Relaxed structures from a DFT study of the reaction O-H* + Zr(NMe2)4 → O-Zr(NMe2)3* + HNMe2 (first ligand exchange) on hydroxylated wurtzite ZnO(0001), with 5.6 bridging OH per nm²

They can include metastable forms and reference structures, such as a clean host or a free molecule. Learned potentials proposed many of the starting structures, and made any amorphous part.

A slab (C6H29N3O54Zn48Zr), relaxed in r2SCAN+rVV10 with the first 54 atoms held:
141
Lattice="11.174 0 0 -5.587 9.677 0 0 0 30" pbc="T T F"
H 0.863 1.576 6
H 6.45 1.576 6
H 0.863 4.802 6
H 6.45 4.802 6
H 0.863 8.027 6
H 6.45 8.027 6
O 0.86 1.577 6.964
O 6.447 1.577 6.964
O 3.672 3.197 6.997
O 9.259 3.197 6.997
O 0.86 4.803 6.964
O 6.447 4.803 6.964
O -1.915 6.423 6.997
O 3.672 6.423 6.997
O 0.86 8.028 6.964
O 6.447 8.029 6.964
O -1.915 9.648 6.997
O 3.672 9.648 6.997
Zn 4.475 1.585 7.592
Zn 10.062 1.585 7.592
Zn 1.898 3.19 7.626
Zn 7.486 3.19 7.626
Zn -1.112 4.81 7.592
Zn 4.475 4.81 7.592
Zn -3.688 6.416 7.626
Zn 1.898 6.416 7.626
Zn -1.112 8.036 7.592
Zn 4.475 8.036 7.592
Zn -3.688 9.642 7.626
Zn 1.898 9.642 7.626
O 4.606 1.587 9.586
O 10.193 1.587 9.586
O 1.752 3.179 9.559
O 7.339 3.179 9.559
O -0.981 4.812 9.586
O 4.606 4.812 9.586
O 1.752 6.405 9.559
O 7.339 6.405 9.559
O -0.981 8.038 9.586
O 4.606 8.038 9.586
O -3.836 9.63 9.559
O 1.752 9.63 9.559
Zn 3.638 3.2 10.166
Zn 9.225 3.2 10.166
Zn -1.949 6.425 10.166
Zn 3.638 6.425 10.166
Zn -1.949 9.651 10.166
Zn 3.638 9.651 10.166
Zn 0.864 1.565 10.272
Zn 6.451 1.565 10.272
Zn 0.864 4.791 10.272
Zn 6.451 4.79 10.272
Zn 0.864 8.016 10.272
Zn 6.451 8.016 10.272
O 3.591 3.168 12.112
O 9.179 3.22 12.119
O -1.995 6.465 12.137
O -1.995 9.595 12.124
O 0.874 1.55 12.23
O 6.496 1.6 12.224
O 0.909 4.774 12.233
O 6.456 4.819 12.221
O 3.603 6.435 12.15
O 6.42 8.026 12.201
O 3.597 9.631 12.154
O 0.886 8.031 12.251
Zn 4.561 1.544 12.629
Zn -1.025 4.84 12.638
Zn 10.127 1.593 12.674
Zn 4.54 4.791 12.68
Zn -1.01 8.039 12.813
Zn 4.565 8.034 12.835
Zn 1.805 3.14 12.922
Zn 7.378 3.23 12.924
Zn 1.793 6.406 12.928
Zn 7.345 6.455 12.917
Zn -3.809 9.584 12.921
Zn 1.785 9.658 12.945
O 4.57 1.469 14.53
O 10.081 1.692 14.607
O 4.48 4.69 14.602
O -1.005 4.904 14.559
O -0.948 8.036 14.778
O 4.556 8.036 14.778
O 7.395 3.327 14.942
O 7.322 6.479 14.879
O -3.824 9.546 14.883
O 7.366 0.068 14.969
O 1.816 3.047 14.959
O 1.789 6.325 14.95
Zn 9.301 0.021 15.341
Zn -1.854 3.319 15.332
Zn -1.971 6.435 15.27
Zn 3.726 6.364 15.331
Zn 0.705 1.43 15.362
Zn 6.309 1.716 15.423
Zn 3.763 3.054 15.367
Zn 0.764 4.671 15.359
Zn 6.264 4.909 15.427
Zn -1.945 9.665 15.366
Zn 0.867 8.03 15.561
Zn 6.407 8.015 15.999
O 10.788 0.244 16.692
O 5.2 6.169 16.697
O 5.184 2.751 16.79
O -0.489 3.812 16.823
O 4.144 0.134 17.235
O -1.488 6.26 17.198
H 4.825 2.024 17.328
H -1.106 5.357 17.294
H -0.202 3.189 17.497
H 10.684 0.379 17.636
H 5.064 5.84 17.588
N 0.888 7.987 17.575
H 1.039 5.885 17.746
H 6.697 0.401 17.782
H 2.601 6.729 17.795
H 2.647 9.179 17.797
N -3.707 8.009 17.896
H 7.355 5.909 18.144
C 1.541 6.79 18.099
Zr -1.373 8.135 18.092
C 1.59 9.154 18.114
H 1.711 0.421 18.18
C 7.162 6.822 18.705
C -4.071 9.17 18.719
H 6.116 6.821 19.046
H -5.129 9.134 19.025
H 1.526 6.777 19.199
H 1.58 9.148 19.213
H -3.402 6.788 19.626
H -3.496 9.201 19.66
N -1.06 8.317 20.119
H 4.496 0.732 20.213
H -0.939 6.231 20.35
C -0.982 9.546 20.875
C -0.893 7.148 20.951
H -0.019 9.643 21.4
H 0.075 7.148 21.475
H -1.773 9.606 21.641
H -1.679 7.073 21.72

A slab (C6H29N3O54Zn48Zr), relaxed in r2SCAN+rVV10 with the first 54 atoms held:
141
Lattice="11.174 0 0 -5.587 9.677 0 0 0 30" pbc="T T F"
H 0.863 1.576 6
H 6.45 1.576 6
H 0.863 4.802 6
H 6.45 4.801 6
H 0.863 8.027 6
H 6.45 8.027 6
O 0.86 1.577 6.964
O 6.447 1.577 6.964
O 3.672 3.197 6.997
O 9.259 3.197 6.997
O 0.86 4.803 6.964
O 6.447 4.803 6.964
O -1.915 6.423 6.997
O 3.672 6.423 6.997
O 0.86 8.028 6.964
O 6.447 8.029 6.964
O -1.915 9.648 6.997
O 3.672 9.649 6.997
Zn 4.475 1.585 7.592
Zn 10.062 1.585 7.592
Zn 1.898 3.19 7.625
Zn 7.486 3.19 7.625
Zn -1.112 4.81 7.592
Zn 4.475 4.81 7.592
Zn -3.689 6.416 7.625
Zn 1.899 6.416 7.625
Zn -1.112 8.036 7.592
Zn 4.475 8.036 7.592
Zn -3.689 9.642 7.625
Zn 1.898 9.642 7.625
O 4.606 1.587 9.586
O 10.193 1.587 9.586
O 1.751 3.179 9.559
O 7.339 3.179 9.559
O -0.981 4.812 9.586
O 4.606 4.812 9.586
O 1.752 6.405 9.559
O 7.339 6.405 9.559
O -0.981 8.038 9.586
O 4.606 8.038 9.586
O -3.836 9.63 9.559
O 1.751 9.63 9.559
Zn 3.638 3.2 10.166
Zn 9.225 3.2 10.166
Zn -1.949 6.425 10.166
Zn 3.638 6.425 10.166
Zn -1.949 9.651 10.166
Zn 3.638 9.651 10.166
Zn 0.864 1.565 10.272
Zn 6.451 1.565 10.272
Zn 0.864 4.791 10.272
Zn 6.451 4.79 10.272
Zn 0.864 8.016 10.272
Zn 6.451 8.016 10.272
O 9.179 3.239 12.137
O -1.995 6.369 12.124
O -1.996 9.619 12.112
O 3.592 9.671 12.119
O 0.909 1.549 12.233
O 6.456 1.592 12.22
O 3.606 3.213 12.152
O 6.42 4.802 12.202
O 3.598 6.402 12.156
O 6.461 8.002 12.229
O 0.91 8.05 12.224
O 0.886 4.805 12.251
Zn 10.15 1.614 12.638
Zn -1.025 7.996 12.63
Zn 4.539 1.565 12.676
Zn 4.539 8.044 12.671
Zn -1.01 4.814 12.813
Zn 4.567 4.809 12.844
Zn 7.378 0.004 12.924
Zn 1.794 3.181 12.927
Zn 7.344 3.229 12.914
Zn 1.785 6.432 12.946
Zn 7.366 6.362 12.923
Zn -3.782 9.592 12.922
O -1.018 7.92 14.531
O 4.479 1.463 14.597
O 10.169 1.68 14.558
O 4.492 8.143 14.601
O -0.952 4.809 14.779
O 4.567 4.811 14.793
O 7.395 0.1 14.942
O 1.792 3.101 14.949
O 7.318 3.252 14.877
O 7.349 6.328 14.885
O 1.779 6.517 14.97
O -3.772 9.501 14.959
Zn 9.32 0.092 15.33
Zn 3.73 3.135 15.336
Zn 9.199 3.208 15.27
Zn 3.713 6.475 15.347
Zn 0.765 1.448 15.356
Zn 6.262 1.68 15.427
Zn -1.945 6.44 15.37
Zn 6.288 7.889 15.367
Zn 0.721 8.166 15.424
Zn -1.825 9.506 15.367
Zn 0.864 4.803 15.56
Zn 6.412 4.792 15.984
O 5.191 2.916 16.706
O 5.184 6.727 16.702
O 10.685 0.585 16.82
O -0.406 9.201 16.792
O -1.496 3.028 17.198
O -1.432 6.581 17.237
H -1.11 2.126 17.291
H -0.764 8.472 17.328
H 5.383 9.636 17.493
H 5.043 2.554 17.583
N 0.885 4.751 17.575
H 5.077 6.858 17.645
H 1.028 2.648 17.744
H 2.592 3.486 17.791
H 2.648 5.934 17.8
H 1.114 6.839 17.787
N 7.463 4.794 17.868
H 7.341 2.699 18.143
C 1.534 3.55 18.096
Zr -1.374 4.902 18.09
C 1.591 5.913 18.117
H -3.87 6.889 18.126
C 7.152 3.62 18.692
C 7.126 5.969 18.683
H 6.106 3.627 19.031
H 6.078 5.938 19.023
H 1.521 3.537 19.196
H 1.582 5.904 19.216
H 7.763 3.596 19.613
H -3.445 6.014 19.605
N -1.055 5.059 20.12
H -0.96 2.966 20.295
H -1.06 7.147 20.268
C -0.903 3.865 20.921
C -0.963 6.266 20.907
H 0.066 3.838 21.443
H 0 6.338 21.435
H -1.689 3.779 21.688
H -1.753 6.316 21.673
